Relaxed structures from a DFT study of F on O's site in amorphous In-Ga-Zn oxide (In:Ga:Zn = 1:3:6)

They can include metastable forms and reference structures, such as a clean host or a free molecule. Learned potentials proposed many of the starting structures, and made any amorphous part.

A periodic cell (FGa21In7O83Zn42, charge +1), relaxed in r2SCAN:
154
Lattice="12.3624 0 0 0 12.3624 0 0 0 12.3624" pbc="T T T"
Zn 10.356 8.423 0.043
O 4.124 10.686 0.11
Zn 11.268 3.11 0.207
O 0.964 7.463 0.175
Ga 6.685 3.882 0.417
In 2.862 8.296 0.469
Ga 5.561 9.603 0.736
Zn 10.707 12.208 0.709
O 7.431 2.246 0.813
O 8.569 8.486 0.782
Ga 1.202 0.958 0.944
O 7.463 5.475 0.947
O 6.601 11.125 1.028
Zn 6.156 0.744 1.101
Zn 3.593 5.156 1.051
Zn 8.425 10.476 1.107
O 0.127 11.813 1.146
O 2.421 3.645 1.168
Zn 9.796 5.506 1.335
O 9.899 3.586 1.428
O 11.963 5.529 1.505
O 2.883 0.729 1.597
O 5.21 4.185 1.6
O 11.456 8.839 1.725
Ga 3.301 11.308 1.662
O 0.121 2.235 1.753
O 4.489 8.5 1.773
O 2.051 9.883 1.774
O 9.314 0.379 1.939
Ga 0.092 7.26 1.855
Ga 8.885 2.218 1.99
Ga 0.273 10.242 2.056
Zn 3.852 2.467 2.192
Zn 0.822 4.207 2.187
F 2.596 6.472 2.166
Ga 6.189 5.508 2.602
Zn 8.457 7.957 2.646
O 5.507 1.399 2.873
O 6.72 7.207 3.081
O 9.569 6.383 3.17
O 8.748 9.902 3.186
O 4.312 11.107 3.169
Ga 0.011 2.047 3.636
O 7.266 4.345 3.551
Zn 4.158 9.216 3.594
O 0.4 7.24 3.698
O 8.512 2.045 3.823
O 12.238 10.401 3.872
O 0.303 3.817 4.048
In 9.087 12.361 3.965
Ga 5.193 0.022 4.15
Zn 6.629 2.584 4.056
O 3.517 2.979 4.087
O 4.878 5.733 4.095
Zn 2.28 6.665 4.101
O 1.26 0.782 4.161
Zn 10.393 9.552 4.268
Ga 8.436 5.458 4.404
O 10.947 1.316 4.51
Zn 11.108 6.421 4.578
Zn 7.385 9.998 4.583
O 6.988 11.96 4.627
O 2.724 8.465 4.737
Zn 0.794 8.957 4.722
O 5.703 9.136 4.781
Ga 5.905 7.214 4.872
Ga 2.705 1.551 5.032
Ga 3.984 4.446 5.08
Zn 12.048 12.037 5.071
Zn 9.708 2.701 5.305
O 10.09 11.199 5.324
O 9.774 4.65 5.36
O 2.494 5.433 5.484
O 10.414 8.079 5.509
O 4.116 0.52 5.568
O 7.5 6.517 5.595
O 6.637 2.238 5.959
In 0.847 4.313 6.042
O 1.814 2.482 6.365
O 11.929 5.915 6.416
Zn 7.183 0.448 6.472
O 4.868 7.475 6.454
O 7.785 9.46 6.504
Zn 8.637 7.735 6.559
Ga 2.872 8.376 6.621
O 0.826 8.975 6.694
O 4.48 4.155 6.922
In 5.641 9.499 7.039
O 0.033 12.082 7
Zn 9.351 10.546 7.054
O 9.779 2.459 7.221
Zn 10.181 5.176 7.181
O 3.539 9.961 7.246
Ga 6.054 3.199 7.373
In 11.489 7.798 7.468
O 5.978 11.582 7.49
Zn 4.327 6.07 7.612
O 8.693 12.304 7.611
Zn 1.119 1.178 7.702
Ga 0.299 10.458 7.804
Zn 4.455 0.353 7.913
Zn 10.537 0.76 7.911
O 9.644 6.918 8.004
O 2.733 7.151 7.976
O 7.43 4.235 8.087
O 10.905 9.8 8.112
Zn 2.887 3.229 8.224
O 1.212 4.322 8.232
O 2.846 1.311 8.523
Ga 8.918 3.227 8.641
Zn 1.309 6.162 8.623
O 5.561 2.024 8.698
O 12.065 1.846 8.854
Zn 7.352 11.473 8.87
O 10.223 4.512 9.087
O 5.417 8.97 9.126
Zn 12.022 3.706 9.346
In 3.342 10.015 9.347
O 1.23 10.284 9.339
O 5.075 5.896 9.384
Zn 6.989 5.466 9.46
O 12.265 7.083 9.456
O 8.46 9.974 9.488
O 10.632 12.082 9.682
O 4.129 11.832 9.818
Zn 9.817 6.383 9.96
Zn 7.157 8.716 10.024
Ga 10.217 10.28 9.991
O 8.257 2.34 10.099
O 3.206 3.49 10.285
O 7.884 6.857 10.33
Ga 6.346 1.962 10.374
Zn 4.635 7.595 10.447
Zn 0.706 8.654 10.44
O 7.014 0.087 10.526
Zn 12.145 0.837 10.489
Zn 3.264 1.156 10.482
Ga 4.459 4.73 10.69
O 2.849 8.525 10.757
In 9.051 0.57 10.909
O 6.146 3.91 11.002
O 11.294 9.243 10.993
O 0.062 4.086 11.288
Zn 5.32 11.779 11.323
O 1.464 1.305 11.482
Zn 1.825 3.342 11.644
O 5.074 1.403 11.737
O 6.051 8.436 11.747
O 10.781 1.406 11.828
Zn 12.206 5.974 11.751
O 3.978 6.103 11.837
O 10.302 6.442 11.901
O 9.489 11.144 11.984
Zn 7.476 7.107 12.257

A periodic cell (FGa21In7O83Zn42, charge +1), relaxed in HSE06:
154
Lattice="12.3624 0 0 0 12.3624 0 0 0 12.3624" pbc="T T T"
Zn 10.374 8.422 0.042
O 4.1 10.676 0.107
Zn 11.268 3.091 0.212
O 0.986 7.448 0.214
Ga 6.684 3.894 0.422
In 2.829 8.371 0.456
Ga 5.537 9.592 0.721
Zn 10.686 12.227 0.726
O 7.429 2.269 0.837
O 8.578 8.476 0.774
Ga 1.198 0.953 0.95
O 7.476 5.475 0.945
Zn 3.592 5.181 1.046
O 6.576 11.117 0.986
Zn 6.16 0.76 1.101
Zn 8.398 10.456 1.091
O 2.432 3.651 1.167
O 0.109 11.825 1.159
Zn 9.79 5.502 1.34
O 9.905 3.585 1.43
O 11.968 5.537 1.533
O 2.875 0.728 1.603
O 5.213 4.215 1.597
O 11.472 8.842 1.723
Ga 3.305 11.317 1.662
O 0.131 2.239 1.758
O 4.451 8.506 1.755
O 2.037 9.914 1.776
Ga 0.103 7.266 1.877
O 9.306 0.405 1.961
Ga 8.878 2.238 2.007
Ga 0.262 10.257 2.061
Zn 3.843 2.48 2.201
Zn 0.836 4.209 2.195
F 2.587 6.425 2.209
Ga 6.192 5.502 2.616
Zn 8.436 7.949 2.638
O 5.506 1.405 2.873
O 6.697 7.207 3.071
O 9.563 6.386 3.172
O 8.729 9.882 3.184
O 4.33 11.107 3.151
O 7.281 4.345 3.548
Ga 0.016 2.053 3.636
Zn 4.167 9.221 3.592
O 0.399 7.255 3.713
O 8.518 2.058 3.84
O 12.234 10.403 3.873
In 9.078 0.023 3.968
Ga 5.191 0.028 4.138
Zn 6.633 2.586 4.068
O 3.525 2.979 4.101
O 0.319 3.813 4.056
O 4.905 5.714 4.127
Zn 2.275 6.674 4.122
O 1.261 0.793 4.164
Zn 10.382 9.562 4.251
Ga 8.445 5.455 4.402
O 10.951 1.328 4.505
Zn 11.107 6.427 4.583
Zn 7.377 10.01 4.589
O 6.988 11.971 4.616
O 2.732 8.47 4.746
Zn 0.805 8.971 4.724
O 5.703 9.128 4.782
Ga 5.913 7.211 4.876
Ga 2.705 1.554 5.034
Ga 3.988 4.442 5.094
Zn 12.043 12.048 5.063
Zn 9.726 2.711 5.319
O 10.074 11.213 5.295
O 9.781 4.659 5.362
O 4.107 0.509 5.544
O 2.498 5.423 5.484
O 10.42 8.091 5.505
O 7.513 6.523 5.578
O 6.615 2.234 5.968
In 0.857 4.314 6.039
O 1.811 2.484 6.362
O 11.942 5.912 6.417
Zn 7.163 0.44 6.472
O 4.889 7.481 6.459
O 7.778 9.457 6.508
Zn 8.641 7.737 6.55
Ga 2.876 8.382 6.623
O 0.827 8.982 6.691
O 4.482 4.151 6.931
In 5.641 9.489 7.045
Zn 9.349 10.554 7.027
O 0.033 12.079 6.99
O 9.777 2.461 7.235
Zn 10.193 5.186 7.186
O 3.548 9.953 7.257
Ga 6.051 3.194 7.384
In 11.484 7.81 7.445
O 5.974 11.565 7.49
Zn 4.339 6.077 7.611
O 8.69 12.301 7.595
Zn 1.111 1.182 7.696
Ga 0.3 10.46 7.789
Zn 4.46 0.342 7.933
Zn 10.532 0.761 7.919
O 9.653 6.926 7.994
O 2.736 7.144 7.953
O 7.43 4.219 8.097
O 10.905 9.809 8.094
Zn 2.88 3.218 8.227
O 1.205 4.317 8.226
O 2.843 1.298 8.515
Zn 1.301 6.161 8.583
O 5.569 2.017 8.707
Ga 8.919 3.225 8.652
O 12.067 1.838 8.865
Zn 7.365 11.469 8.86
O 10.222 4.51 9.087
O 5.41 8.959 9.127
In 3.345 10.011 9.346
O 1.239 10.299 9.317
Zn 12.023 3.701 9.354
O 5.077 5.877 9.381
O 12.271 7.126 9.384
Zn 6.983 5.455 9.467
O 8.456 9.967 9.498
O 10.616 12.075 9.683
O 4.124 11.818 9.827
Zn 9.828 6.384 9.955
Zn 7.151 8.701 10.018
Ga 10.216 10.271 9.96
O 8.268 2.325 10.103
O 3.212 3.466 10.285
O 7.892 6.847 10.324
Ga 6.36 1.95 10.377
Zn 0.688 8.672 10.384
O 7.028 0.084 10.515
Zn 12.14 0.83 10.495
Zn 3.258 1.146 10.473
Zn 4.62 7.576 10.459
Ga 4.464 4.705 10.679
O 2.839 8.538 10.753
In 9.054 0.552 10.909
O 6.147 3.897 11.009
O 11.287 9.252 10.979
O 0.071 4.079 11.299
Zn 5.33 11.771 11.321
O 1.465 1.294 11.493
O 5.098 1.385 11.74
Zn 1.835 3.329 11.651
O 6.044 8.424 11.748
O 10.775 1.399 11.822
Zn 12.215 5.946 11.824
O 3.969 6.072 11.805
O 10.323 6.444 11.898
O 9.48 11.158 12.006
Zn 7.485 7.105 12.249

A periodic cell (FGa21In7O83Zn42, charge -1), relaxed in r2SCAN:
154
Lattice="12.3624 0 0 0 12.3624 0 0 0 12.3624" pbc="T T T"
Zn 10.343 8.45 0.02
O 4.176 10.771 0.132
O 0.898 7.574 0.203
Zn 11.212 3.068 0.293
Ga 6.602 3.875 0.47
In 2.881 8.128 0.553
O 8.579 8.451 0.81
Ga 5.568 9.663 0.759
Zn 10.689 12.204 0.765
O 7.402 2.256 0.867
O 7.444 5.46 0.949
Ga 1.201 1.002 0.952
Zn 6.141 0.724 1.131
O 2.439 3.714 1.125
Zn 8.424 10.44 1.192
O 6.624 11.133 1.179
O 0.121 11.851 1.192
Zn 9.82 5.508 1.294
O 9.879 3.596 1.529
Zn 3.376 5.447 1.498
O 11.969 5.534 1.461
O 2.883 0.759 1.601
O 5.15 4.194 1.659
O 2.064 9.893 1.738
Ga 3.289 11.328 1.668
O 0.126 2.274 1.774
Ga 0.012 7.29 1.836
O 4.523 8.55 1.795
O 11.395 8.896 1.758
O 9.324 0.43 2.005
Ga 0.297 10.25 2.046
Ga 8.829 2.25 2.073
Zn 3.85 2.564 2.167
Zn 0.897 4.291 2.234
Ga 6.184 5.489 2.617
Zn 8.462 7.929 2.673
O 5.484 1.406 2.901
O 6.725 7.188 3.098
O 9.598 6.365 3.168
O 8.745 9.876 3.219
O 4.255 11.114 3.213
O 7.322 4.311 3.498
Zn 2.42 6.548 3.606
O 0.409 7.218 3.644
Zn 4.157 9.209 3.613
Ga 12.354 2.098 3.653
O 8.461 2.022 3.907
O 12.309 10.378 3.88
In 9.071 -0.001 4.006
O 1.252 0.822 4.15
Zn 6.578 2.611 4.089
O 3.534 2.998 4.112
O 0.282 3.863 4.055
Ga 5.158 0.033 4.163
O 5.013 5.657 4.205
Zn 10.455 9.547 4.221
Ga 8.457 5.431 4.387
O 10.949 1.337 4.55
Zn 11.131 6.442 4.554
Zn 7.367 9.99 4.593
O 2.764 8.316 4.665
Zn 0.872 8.876 4.662
O 6.954 11.948 4.652
O 5.699 9.101 4.81
Ga 5.939 7.183 4.916
Ga 2.69 1.588 5.037
Zn 12.092 12.037 5.049
Ga 3.934 4.486 5.118
O 2.465 5.547 5.309
O 10.134 11.19 5.295
Zn 9.693 2.675 5.359
O 9.728 4.6 5.394
O 10.423 8.098 5.493
O 4.081 0.527 5.59
O 7.561 6.514 5.588
O 6.559 2.259 5.994
In 0.893 4.423 6.035
O 1.774 2.533 6.34
O 11.861 5.913 6.368
Zn 7.121 0.462 6.486
O 4.92 7.421 6.514
Zn 8.675 7.752 6.546
O 7.782 9.461 6.511
Ga 2.887 8.233 6.552
O 0.845 8.932 6.636
O 4.403 4.176 6.984
Zn 9.38 10.532 6.998
O 0.126 12.04 6.961
In 5.627 9.476 7.053
Zn 10.137 5.194 7.182
O 3.518 9.843 7.221
O 9.644 2.44 7.275
Ga 5.978 3.21 7.418
In 11.544 7.764 7.456
O 5.935 11.57 7.503
O 8.663 12.262 7.563
Zn 1.078 1.216 7.661
Zn 4.346 6.077 7.742
Ga 0.367 10.415 7.747
Zn 4.41 0.361 7.928
O 2.69 7.068 7.941
Zn 10.442 0.782 7.971
O 9.652 6.949 8.008
O 10.935 9.814 8.071
O 1.154 4.343 8.229
O 7.321 4.254 8.182
Zn 2.831 3.278 8.287
O 2.803 1.351 8.498
O 5.547 1.986 8.718
Ga 8.831 3.258 8.69
O 12.004 1.827 8.825
Zn 1.396 6.135 8.931
Zn 7.351 11.441 8.851
O 10.164 4.521 9.077
O 5.428 8.978 9.149
Zn 11.969 3.702 9.334
In 3.34 9.956 9.332
O 1.237 10.207 9.316
O 12.214 7.157 9.415
O 8.474 9.956 9.489
O 4.948 5.907 9.565
Zn 6.855 5.382 9.669
O 10.559 12.094 9.705
O 4.021 11.838 9.798
Ga 10.256 10.26 9.887
Zn 9.811 6.404 9.955
Zn 7.177 8.693 10.029
O 8.211 2.331 10.153
Ga 6.306 1.978 10.406
O 3.249 3.393 10.352
O 7.854 6.826 10.359
O 6.973 0.05 10.502
Zn 12.083 0.897 10.514
Zn 3.179 1.202 10.469
Zn 0.695 8.639 10.499
Zn 4.661 7.621 10.577
F 1.847 5.649 10.816
O 2.899 8.535 10.839
Ga 4.29 4.781 10.922
In 8.985 0.525 10.982
O 11.293 9.321 11.012
O 6.064 3.926 11.055
O 12.251 3.963 11.293
Zn 5.256 11.813 11.265
O 1.411 1.32 11.484
Zn 1.749 3.483 11.628
Zn 12.28 5.92 11.73
O 5.101 1.396 11.783
O 6.09 8.5 11.772
O 10.715 1.381 11.865
O 10.347 6.464 11.878
O 9.442 11.146 12.086
O 4.146 6.134 12.17
Zn 7.443 7.106 12.295

A periodic cell (FGa21In7O83Zn42, charge -1), relaxed in HSE06:
154
Lattice="12.3624 0 0 0 12.3624 0 0 0 12.3624" pbc="T T T"
Zn 10.353 8.454 0.02
O 4.176 10.781 0.129
O 0.91 7.589 0.208
Zn 11.205 3.046 0.293
Ga 6.598 3.876 0.48
In 2.869 8.171 0.544
Ga 5.559 9.668 0.746
O 8.586 8.434 0.812
Zn 10.675 12.229 0.794
O 7.41 2.277 0.901
Ga 1.198 0.998 0.958
O 7.429 5.46 0.953
Zn 6.163 0.73 1.146
O 2.432 3.713 1.128
Zn 8.407 10.414 1.212
O 6.616 11.124 1.179
O 0.114 11.855 1.193
Zn 9.84 5.514 1.301
O 9.886 3.605 1.531
Zn 3.38 5.449 1.472
O 11.979 5.551 1.465
O 2.879 0.756 1.597
O 5.149 4.2 1.663
O 11.411 8.899 1.749
O 2.061 9.913 1.728
Ga 3.296 11.333 1.665
O 0.124 2.267 1.778
Ga 0.035 7.302 1.836
O 4.504 8.566 1.778
O 9.337 0.47 2.044
Ga 0.297 10.258 2.04
Ga 8.83 2.282 2.102
Zn 3.844 2.571 2.175
Zn 0.893 4.293 2.238
Ga 6.183 5.481 2.627
Zn 8.443 7.912 2.672
O 5.486 1.409 2.909
O 6.703 7.182 3.096
O 9.595 6.361 3.175
O 8.735 9.847 3.226
O 4.259 11.118 3.207
O 7.326 4.311 3.502
Zn 2.426 6.561 3.618
O 0.41 7.235 3.642
Zn 4.171 9.215 3.611
Ga 12.358 2.103 3.656
O 8.47 2.041 3.934
O 12.314 10.377 3.87
In 9.072 0.033 4.022
O 1.258 0.835 4.14
Zn 6.58 2.612 4.104
O 3.541 2.998 4.123
O 0.287 3.861 4.059
Ga 5.155 0.037 4.157
O 5.027 5.643 4.227
Zn 10.456 9.557 4.205
Ga 8.462 5.425 4.39
O 10.962 1.351 4.565
Zn 11.135 6.458 4.552
Zn 7.364 10.002 4.601
O 6.957 11.959 4.643
O 2.779 8.322 4.673
Zn 0.89 8.887 4.658
O 5.704 9.095 4.816
Ga 5.944 7.178 4.918
Ga 2.689 1.592 5.037
Zn 12.107 12.04 5.037
Ga 3.933 4.484 5.126
O 2.467 5.538 5.311
O 10.132 11.204 5.267
Zn 9.711 2.684 5.383
O 9.724 4.604 5.407
O 10.43 8.113 5.492
O 4.073 0.522 5.575
O 7.571 6.519 5.575
O 6.537 2.254 6.006
In 0.897 4.429 6.029
O 1.763 2.539 6.328
O 11.864 5.911 6.362
Zn 7.098 0.453 6.486
O 4.937 7.423 6.518
Zn 8.678 7.755 6.537
O 7.779 9.46 6.515
Ga 2.889 8.229 6.556
O 0.855 8.916 6.632
O 0.2 12.008 6.926
O 4.403 4.171 6.99
Zn 9.386 10.536 6.965
In 5.625 9.467 7.053
Zn 10.144 5.204 7.188
O 3.524 9.826 7.236
O 9.622 2.443 7.298
Ga 5.971 3.204 7.43
In 11.543 7.769 7.432
O 5.926 11.554 7.501
O 8.657 12.253 7.543
Zn 1.064 1.218 7.644
Zn 4.357 6.079 7.739
Ga 0.397 10.4 7.73
Zn 4.409 0.357 7.935
O 2.693 7.048 7.922
Zn 10.399 0.796 8.006
O 9.662 6.96 8.001
O 10.95 9.825 8.042
O 7.313 4.241 8.196
O 1.137 4.336 8.22
Zn 2.819 3.28 8.283
O 2.794 1.355 8.481
O 5.55 1.981 8.729
Ga 8.822 3.26 8.712
O 11.995 1.806 8.825
Zn 7.359 11.428 8.836
Zn 1.388 6.131 8.914
O 10.158 4.519 9.079
O 5.428 8.976 9.145
Zn 11.961 3.687 9.337
In 3.348 9.95 9.335
O 1.251 10.202 9.305
O 12.222 7.184 9.368
O 8.475 9.947 9.488
O 4.954 5.898 9.561
Zn 6.852 5.379 9.676
O 10.529 12.082 9.71
Ga 10.26 10.243 9.834
O 4 11.837 9.797
Zn 9.812 6.407 9.951
Zn 7.173 8.686 10.027
O 8.217 2.307 10.162
Zn 3.131 1.187 10.439
Ga 6.32 1.964 10.411
O 3.241 3.394 10.354
O 7.857 6.821 10.359
O 6.98 0.033 10.488
Zn 12.066 0.888 10.52
Zn 0.676 8.649 10.475
Zn 4.659 7.607 10.59
F 1.801 5.658 10.811
O 2.917 8.549 10.842
Ga 4.306 4.764 10.912
In 8.975 0.491 10.998
O 11.271 9.325 10.989
O 6.069 3.92 11.063
O 12.247 3.943 11.296
Zn 5.245 11.829 11.255
O 1.401 1.309 11.49
Zn 1.748 3.476 11.635
O 5.15 1.391 11.802
Zn 12.283 5.904 11.752
O 6.092 8.5 11.774
O 10.698 1.37 11.857
O 10.363 6.468 11.873
O 4.137 6.121 12.141
O 9.427 11.162 12.141
Zn 7.446 7.103 12.294
